Relaxed structures: amorphous Zn56Ge30Sn14 oxide

A learned potential made each cell by melting and quenching, and DFT then relaxed it at 0 K.

A cell of the glass, with its volume free (Ge12O59Sn6Zn23), relaxed in r2SCAN+rVV10:
100
Lattice="10.644 0 0 0 10.644 0 0 0 10.644" pbc="T T T"
O 7.522 0.194 0.12
O 5.532 4.978 0.08
Ge 9.898 6.865 0.298
O 5.089 9.594 0.365
O 0.012 10.218 0.368
O 3.647 6.872 0.55
O 2.775 4.254 0.646
Sn 0.237 1.571 0.671
O 7.473 3.059 0.74
Sn 6.981 8.954 0.74
Ge 4.429 0.524 0.778
O 10.457 3.503 0.903
O 0.92 7.65 0.925
Ge 4.12 5.28 1.116
O 8.77 8.065 1.316
O 2.936 10.359 1.274
Zn 1.048 4.738 1.606
Zn 4.138 8.371 1.608
O 9.962 5.879 1.823
Sn 7.448 1.412 1.864
O 5.346 1.22 2.128
Zn 9.558 9.804 2.099
O 9.433 1.236 2.226
O 1.304 1.413 2.437
O 6.01 7.928 2.396
O 7.483 10.071 2.503
Zn 8.352 6.35 2.656
Ge 1.258 7.559 2.734
O 4.396 5.022 2.829
Ge 2.017 10.463 2.788
O 1.755 5.854 3.01
O 0.598 9.384 2.965
O 2.86 8.374 3.078
O 7.078 5.124 3.398
O 7.084 2.235 3.743
Zn 10.495 2.177 3.728
Zn 5.491 6.225 3.848
Zn 5.139 1.435 4.135
Sn 6.807 9.014 4.078
O 2.972 0.121 4.225
O 1.414 3.463 4.251
Zn 3.206 4.24 4.255
O 0.194 7.29 4.275
O 8.085 7.404 4.348
Ge 7.626 3.795 4.38
O 9.389 3.775 4.586
Zn 0.482 5.138 4.556
Zn 3.723 8.975 4.806
O 8.781 9.8 4.779
O 5.354 7.782 5.003
Ge 9.514 8.203 5.042
O 5.727 10.407 5.024
O 3.921 2.517 5.138
Zn 2.083 1.702 5.158
O 0.182 1.352 5.569
O 3.667 5.461 5.741
O 6.773 3.992 5.927
O 2.518 8.63 6.325
Zn 9.45 0.156 6.412
Zn 10.125 3.079 6.45
O 0.293 5.661 6.462
Zn 1.179 7.336 6.52
O 10.039 8.286 6.688
Zn 5.619 7.561 6.934
O 8.567 2.005 7.025
Zn 4.08 2.158 7.041
Zn 6.177 10.484 6.999
Ge 7.116 2.924 7.277
O 2.773 0.681 7.402
O 5.892 1.689 7.509
Ge 3.653 5.236 7.45
O 7.329 6.745 7.457
O 1.177 3.373 7.597
O 7.93 10.013 7.625
O 4.786 9.275 7.693
Ge 3.068 9.61 7.691
Ge 0.522 4.991 8.131
Zn 8.468 8.166 8.053
Zn 1.058 1.531 8.199
O 3.895 3.678 8.234
O 2.185 5.992 8.174
O 4.841 6.288 8.221
O 10.593 10.565 8.195
O 9.504 4.346 8.269
O 6.999 3.874 8.803
Zn 8.424 0.538 9.058
O 2.081 8.917 9.095
Sn 6.637 6.004 9.226
O 9.925 8.068 9.464
Ge 0.389 9.464 9.481
O 6.866 7.916 9.742
O 9.53 1.913 9.755
Zn 2.957 3.016 9.827
O 0.446 5.731 9.881
O 1.728 1.609 10.02
Zn 2.144 6.9 10.004
O 4.518 1.759 10.204
Sn 8.975 3.809 10.161
Zn 5.872 3.08 10.27
O 8.385 5.757 10.38

A cell of the glass, with its volume free (Ge12O59Sn6Zn23), relaxed in r2SCAN+rVV10:
100
Lattice="10.7764 0 0 0 10.7764 0 0 0 10.7764" pbc="T T T"
Ge 9.254 6.074 0.07
O 8.538 7.699 0.137
Zn 6.812 0.07 0.398
O 8.076 4.873 0.431
O 4.956 0.829 0.481
O 5.41 6.824 0.699
Ge 1.71 2.903 0.832
O 5.966 3.44 0.918
O 2.741 6.892 1.038
Zn 8.033 2.963 1.193
O 4.027 9.365 1.265
Zn 6.337 5.257 1.395
O 10.433 6.11 1.368
O 2.087 1.306 1.487
O 0.051 9.087 1.639
Zn 1.065 7.356 1.893
O 1.888 4.201 2.005
O 7.352 10.008 2.013
Zn 0.842 0 2.112
Zn 3.764 0.307 2.183
Sn 4.233 7.662 2.282
O 9.486 3.333 2.49
O 7.122 1.926 2.797
Zn 9.301 5.259 2.822
Zn 9.149 9.594 2.826
O 9.999 0.581 3.038
O 4.429 5.553 2.988
O 7.314 5.202 3.13
Ge 6.697 0.309 3.274
Ge 3.085 4.383 3.272
O 2.478 7.817 3.383
O 5.739 7.845 3.641
O 5.007 0.146 3.696
O 2.101 10.558 3.653
Ge 9.83 2.164 3.757
O 3.631 2.777 3.756
O 8.881 8.137 4.015
Zn 7.149 3.337 4.107
Zn 2.171 1.565 4.446
O 10.351 5.773 4.36
O 0.581 2.601 4.529
Sn 6.009 6.043 4.514
O 2.192 5.092 4.578
Ge 2.161 9.057 4.605
O 7.63 10.489 4.652
Ge 10.078 7.37 5.01
O 8.69 2.482 5.072
Zn 7.146 8.623 5.063
O 5.907 4.213 5.25
O 0.549 8.624 5.167
Zn 0.546 4.351 5.371
Zn 4.493 2.852 5.552
Zn 4.836 -0.001 5.745
O 7.554 6.705 5.708
O 3.439 9.309 5.735
Zn 3.05 5.889 6.019
Zn 7.847 1.041 6.05
O 3.138 1.239 6.127
O 4.836 6.656 6.142
O 5.936 1.655 6.151
O 6.044 9.363 6.692
O 9.983 6.934 6.766
O 3.736 4.152 6.856
O 2.248 7.181 7.157
O 8.917 9.383 7.215
O 0.8 10.706 7.175
O 0.626 4.57 7.278
Zn 4.027 8.289 7.273
Zn 5.415 5.306 7.392
Sn 8.262 6.145 7.513
Ge 2.37 0.703 7.624
Zn 6.503 2.711 7.681
O 7.158 4.552 7.834
O 7.541 0.587 8.016
Ge 7.202 9.444 8.019
Ge 10.467 9.658 8.013
Sn 0.746 6.401 8.135
O 9.351 2.464 8.165
O 1.926 2.219 8.441
O 7.267 7.594 8.432
O 3.383 10.437 8.518
Zn 0.181 3.294 8.695
Sn 3.222 3.749 8.696
O 5.002 2.489 8.929
O 0.291 8.311 9.01
O 9.729 5.819 9.119
Ge 8.793 1.209 9.163
O 4.702 5.103 9.244
O 4.327 8.064 9.181
O 2.062 5.421 9.416
O 9.89 10.579 9.5
O 6.526 9.647 9.695
Zn 4.227 9.846 10.132
Sn 3.68 6.509 10.151
Zn 6.639 7.777 10.325
O 0.332 3.069 10.617
O 7.987 1.525 10.661
Ge 4.972 2.486 10.699
O 3.286 3.196 10.714
Zn 10.016 8.929 10.707

A cell of the glass, with its volume free (Ge13O59Sn5Zn23), relaxed in r2SCAN+rVV10:
100
Lattice="10.7797 0 0 0 10.7797 0 0 0 10.7797" pbc="T T T"
O 10.735 8.166 0.118
Zn 6.026 8.978 0.081
O 0.413 2.284 0.291
O 9.636 10.657 0.39
O 0.928 5.272 0.605
Zn 5.085 5.816 0.728
O 2.47 8.855 0.907
O 3.118 1.841 1.171
Sn 10.316 3.834 1.247
Sn 0.637 9.846 1.161
O 5.017 7.719 1.262
Ge 4.731 2.778 1.368
O 6.712 4.792 1.389
O 7.289 9.641 1.37
Sn 7.934 0.781 1.452
O 5.798 1.226 1.549
O 4.01 4.415 1.553
Zn 0.051 6.81 1.583
O 8.953 2.574 1.983
Zn 2.306 4.946 2.117
O 9.393 5.523 2.094
Ge 3.521 8.168 2.153
Ge 7.705 5.419 2.646
O 0.638 0.25 2.666
Zn 1.879 1.619 2.684
O 1.003 3.587 2.775
O 2.805 6.701 2.792
O 0.377 8.253 2.827
Zn 7.005 8.613 2.942
O 4.892 2.739 3.272
O 3.676 9.494 3.287
Zn 5.603 0.858 3.518
O 7.759 0.937 3.495
O 7.13 6.8 3.495
Zn 8.772 2.666 3.929
O 8.725 8.995 3.87
O 7.435 4.215 3.989
Ge 5.736 3.742 4.431
Ge 10.364 8.548 4.372
O 6.234 9.9 4.351
O 2.059 2.143 4.514
O 9.97 4.125 4.617
Ge 0.927 3.617 4.717
Zn 3.383 6.285 4.651
O 4.784 7.695 4.775
Ge 4.578 9.45 4.907
O 4.161 0.462 5.017
O 1.854 5.068 4.998
O 4.986 5.147 5.029
Sn 8.291 10.57 5.094
Zn 6.244 6.691 5.437
O 10.379 9.965 5.46
O 9.026 1.636 5.615
O 6.242 2.499 5.571
O 10.27 7.183 5.569
Zn 8.906 5.272 5.796
Ge 2.824 1.285 5.89
O 2.427 7.472 6.121
O 0.725 2.972 6.433
Zn 1.039 6.137 6.365
O 7.721 6.576 6.609
O 3.65 2.599 6.713
O 4.543 9.328 6.83
O 7.784 9.672 6.764
O 2.118 0.106 6.892
Ge 9.881 2.498 6.896
Zn 9.026 8.151 6.95
Ge 5.344 2.475 7.1
O 9.018 3.966 7.332
Zn 0.328 10.587 7.257
Ge 3.541 7.954 7.351
O 4.846 6.758 7.601
O 5.697 4.043 7.796
Zn 6.192 9.931 7.939
O 5.998 1.15 7.971
O 10.102 1.296 8.145
O 0.982 5.745 8.342
O 10.321 9.159 8.287
Zn 7.465 6.903 8.62
Ge 5.019 5.355 8.706
Zn 9.811 4.934 8.802
O 9.421 6.804 8.777
O 2.489 8.287 8.775
Sn 0.524 7.6 9.055
O 2.493 2.906 9.287
O 7.249 8.732 9.295
Zn 2.069 4.711 9.717
O 6.44 5.708 9.713
O 3.742 5.631 9.844
O 4.977 10.179 9.761
Zn 5.776 1.191 9.947
Zn 9.612 1.685 9.941
Zn 8.949 9.395 9.863
Zn 3.193 9.695 10.008
O 1.653 0.092 10.277
O 9.212 3.906 10.287
O 7.71 1.549 10.382
Ge 2.009 1.813 10.492
O 5.372 3.039 10.485
Zn 7.248 3.776 10.504

A cell of the glass, with its volume free (Ge12O59Sn6Zn23), relaxed in r2SCAN+rVV10:
100
Lattice="10.739 0 0 0 10.739 0 0 0 10.739" pbc="T T T"
O 3.207 3.818 0.336
O 9.792 5.959 0.322
Ge 1.836 2.459 0.377
O 7.856 9.459 0.39
O 5.828 2.801 0.573
Zn 3.76 8.05 0.748
O 0.556 1.223 0.84
O 7.148 5.075 0.766
O 4.945 6.581 0.835
Zn 3.771 0.053 0.909
Ge 7.647 3.285 0.949
O 1.928 6.279 1.017
O 10.644 8.51 1.397
O 5.722 0.222 1.467
Ge 4.401 3.173 1.505
O 7.926 1.637 1.671
O 1.028 3.545 1.704
O 2.847 9.384 1.825
Ge 9.021 5.819 1.873
O 3.346 1.847 2.043
Zn 8.674 9.072 2.186
O 8.689 4.087 2.275
Ge 1.332 5.182 2.265
Zn 6.032 6.279 2.411
O 7.977 7.059 2.533
Sn 1.058 9.63 2.64
Zn 0.245 1.742 2.668
O 4.883 4.283 2.703
Ge 6.779 0.814 2.883
O 10.564 5.864 2.954
O 10.001 10.476 3.033
O 7.309 9.924 3.412
O 1.772 0.62 3.581
O 5.287 1.491 3.728
O 2.262 5.5 3.732
Ge 3.478 1.272 3.924
Zn 8.74 3.34 4.047
O 7.729 1.707 4.24
O 5.356 6.261 4.203
O 10.404 2.391 4.328
O 1.242 8.664 4.385
Sn 4.045 4.7 4.495
Zn 0.822 6.829 4.488
O 2.96 2.866 4.624
Zn 9.425 0.675 4.68
O 3.646 0.001 5.188
O 8.473 4.809 5.233
Zn 6.957 6.069 5.246
Zn 7.551 9.539 5.284
Zn 1.188 2.695 5.486
Zn 1.891 10.05 5.577
Zn 6.395 2.035 5.65
O 5.448 3.708 5.675
O 7.592 7.792 5.997
O 10.558 6.534 6.074
O 6.453 0.157 6.331
O 3.365 5.352 6.325
Ge 9.739 5.005 6.42
O 9.071 10.563 6.361
O 1.317 1.043 6.649
Zn 4.757 10.15 6.638
O 0.308 3.864 6.728
O 6.209 5.962 7.084
Zn 3.588 7.084 7.077
O 4.977 8.333 7.231
O 2.068 8.43 7.218
O 7.589 2.149 7.321
Sn 4.868 4.471 7.443
Ge 6.635 7.73 7.52
Zn 10.506 0.024 7.632
Zn 0.488 7.239 7.681
Ge 7.669 0.388 7.777
O 3.958 2.719 8.059
O 9.149 5.024 8.09
O 7.371 9.341 8.168
O 3.599 10.56 8.16
Sn 2.383 1.486 8.352
Zn 8.019 3.515 8.535
Ge 2.415 9.36 8.727
Zn 0.125 4.309 8.799
O 9.125 0.415 8.932
O 4.223 5.87 8.905
O 6.145 4.039 9.005
O 1.165 10.587 8.992
O 1.133 5.942 9.128
O 10.345 8.225 9.074
O 7.127 7.185 9.208
O 6.475 0.701 9.383
Zn 5.284 2.194 9.44
O 1.17 2.83 9.442
Zn 8.595 8.691 9.522
Sn 5.986 5.836 10.037
O 2.359 8.199 10.025
Zn 2.779 5.47 10.077
O 3.099 1.352 10.326
O 8.714 3.022 10.306
O 4.817 9.368 10.418
Zn 9.622 1.277 10.544
Sn 0.485 7.313 10.625
Ge 6.325 10.206 10.687

A cell of the glass, with its volume free (Ge12O59Sn6Zn23), relaxed in r2SCAN+rVV10:
100
Lattice="10.7005 0 0 0 10.7005 0 0 0 10.7005" pbc="T T T"
O 7.082 1.822 0.199
Sn 3.705 3.814 0.163
Zn 9.46 1.194 0.421
Zn 8.31 6.636 0.435
O 6.386 7.123 0.554
O 1.472 7.344 0.587
Ge 5.623 1.003 0.661
O 3.993 1.762 0.779
Sn 0.04 8.702 0.826
Zn 2.043 0.796 0.907
O 5.636 3.991 1.042
O 8.509 4.901 1.211
O 0.241 10.614 1.312
Zn 6.021 8.883 1.412
Zn 4.972 6.197 1.704
O 4.288 7.978 1.742
Zn 1.555 6.049 1.933
O 9.821 2.231 2.016
O 3.067 4.593 2.076
O 5.775 0.354 2.314
O 2.769 10.224 2.264
O 9.834 7.931 2.431
O 1.891 1.911 2.613
Sn 9.288 3.959 2.723
Ge 5.905 3.726 2.791
O 0.55 4.616 2.835
Ge 3.132 8.629 2.843
Zn 0.037 0.87 3.072
Zn 3.896 1.031 3.055
Ge 1.985 3.569 3.108
O 7.103 8.349 3.118
O 8.886 10.616 3.146
O 7.454 2.988 3.225
O 5.764 5.4 3.325
O 1.955 7.414 3.307
Zn 7.308 0.995 3.432
Ge 8.78 8.897 3.442
O 4.675 2.853 3.631
O 8.898 5.6 3.942
Zn 7.111 6.455 4.153
O 4.055 8.954 4.327
O 2.273 3.566 4.839
Zn 5.955 9.028 4.756
O 3.666 0.751 4.984
O 9.885 3.433 5.041
O 6.602 0.147 5.066
O 0.315 0.906 5.066
Zn 4.113 4.328 5.107
O 9.173 8.652 5.147
Zn 2.147 6.96 5.223
Ge 9.688 5.161 5.465
O 3.764 6.098 5.573
O 6.554 7.426 5.696
O 1.787 8.881 5.729
Zn 2.198 1.901 5.841
Zn 0.016 9.607 5.784
Ge 3.253 9.868 5.777
Zn 5.347 1.302 6.023
O 0.462 6.013 5.985
Ge 10.103 1.991 6.157
O 5.037 3.152 6.383
O 8.426 5.491 6.601
Zn 7.677 10.553 6.64
Zn 8.205 7.552 6.721
O 4.57 9.174 6.739
O 8.552 1.594 6.762
Zn 4.934 6.981 6.774
O 2.659 0.406 7.102
O 0.69 2.524 7.268
O 10.48 10.322 7.557
Ge 0.479 6.431 7.811
O 9.907 7.635 7.849
O 6.011 0.62 7.874
O 7.896 9.129 7.864
Ge 5.424 3.675 8.006
O 5.364 5.429 8.054
O 2.101 6.826 8.138
Zn 8.501 4.598 8.315
O 7.057 3.243 8.502
O 10.49 4.951 8.508
Sn 5.05 9.746 8.647
Sn 1.545 10.484 8.594
O 5.387 7.787 8.699
Zn 7.753 1.424 8.839
Ge 9.427 9.258 8.862
O 4.245 3.038 9.112
Sn 0.556 3.16 9.24
O 3.163 9.472 9.359
O 7.456 5.618 9.603
Ge 5.809 6.362 9.645
O 0.488 9.163 9.612
O 8.878 0.088 9.68
O 1.415 1.36 9.809
O 9.388 2.835 9.777
Zn 2.766 7.471 9.828
O 1.772 4.063 10.477
O 4.194 5.86 10.459
O 9.075 8.239 10.462
O 5.667 10.124 10.552
Zn 7.522 3.737 10.667

A cell of the glass, with its volume free (Ge13O59Sn5Zn23), relaxed in r2SCAN+rVV10:
100
Lattice="10.7693 0 0 0 10.7693 0 0 0 10.7693" pbc="T T T"
Zn 4.309 6.531 0.004
O 0.93 1.325 0.068
Ge 6.889 0.308 0.208
O 8.294 5.919 0.226
O 3.047 10.502 0.201
Sn 7.456 7.777 0.525
O 5.403 1.168 0.593
O 3.285 8.124 0.611
Ge 10.338 8.75 0.588
O 0.265 7.114 0.684
O 9.065 3.568 0.758
O 0.804 4.261 0.761
O 8.243 0.939 1.143
O 6.493 9.578 1.109
Zn 6.63 4.923 1.236
Zn 4.486 9.523 1.343
Sn 10.079 5.501 1.394
O 3.186 2.435 1.57
Sn 1.752 0.487 1.66
O 3.359 5.749 1.726
O 6.079 6.71 1.815
O 8.883 8.373 1.831
O 0.41 9.724 1.793
Ge 8.215 2.556 1.912
O 6.552 3.171 2.053
Zn 2.056 7.261 2.144
Sn 2.233 4.221 2.182
Sn 5.035 1.719 2.595
O 3.627 0.064 2.705
O 8.7 5.526 2.816
O 0.831 5.779 2.905
Zn 7.785 9.823 2.941
O 4.758 8.733 3.18
Ge 5.645 7.254 3.433
O 6.445 0.509 3.477
O 1.114 0.79 3.496
O 8.969 2.643 3.453
O 2.054 8.608 3.634
O 1.489 3.456 3.884
Zn 0.355 9.597 3.895
Zn 10.726 2.203 3.98
O 7.229 7.838 4.043
O 4.4 2.705 4.132
O 9.231 10.273 4.085
Ge 3.421 9.594 4.191
Ge 8.424 6.489 4.26
O 4.688 6.239 4.475
Zn 2.598 1.953 4.687
Zn 0.399 5.192 4.675
O 7.484 5.239 5.041
O 9.909 6.978 5.006
Zn 8.471 3.493 5.191
O 3.018 0.159 5.282
Zn 6.523 0.709 5.363
O 10.059 1.617 5.74
O 4.097 8.78 5.735
Ge 9.483 10.735 5.776
Zn 4.988 2.815 6.014
O 10.184 4.231 5.984
Ge 4.271 7.055 6.018
O 0.061 9.634 6.048
O 7.041 2.624 6.109
O 3.006 3.051 6.293
O 2.697 6.35 6.378
Zn 6.623 5.135 6.708
Zn 10.16 7.966 6.689
O 7.951 10.725 6.684
O 5.264 0.906 6.874
O 5.655 6.899 7.005
Zn 3.802 10.449 7.016
Zn 10.316 2.467 7.397
O 5.097 4.273 7.504
Zn 9.759 5.235 7.603
Zn 6.893 1.56 7.813
O 0.29 6.678 7.829
O 8.521 8.39 7.759
Ge 2.559 3.14 7.928
Ge 1.978 6.3 7.991
O 7.912 5.525 8.125
O 1.287 2.016 8.24
Zn 7.005 7.281 8.334
O 9.866 0.378 8.42
O 2.695 9.99 8.478
O 2.096 4.678 8.638
Ge 8.629 9.941 8.579
O 9.855 3.627 8.845
Zn 0.945 0.233 9.046
O 3.874 2.671 9.116
Ge 5.334 3.76 9.143
O 2.93 7.277 9.087
O 7.126 0.025 9.249
O 6.815 2.834 9.349
Zn 8.207 4.283 9.664
Ge 2.539 8.914 9.897
O 6.031 7.618 9.952
O 0.763 9.164 9.974
Zn 0.087 2.927 10.313
O 8.884 9.125 10.261
Zn 3.553 1.522 10.536
O 5.286 4.853 10.49
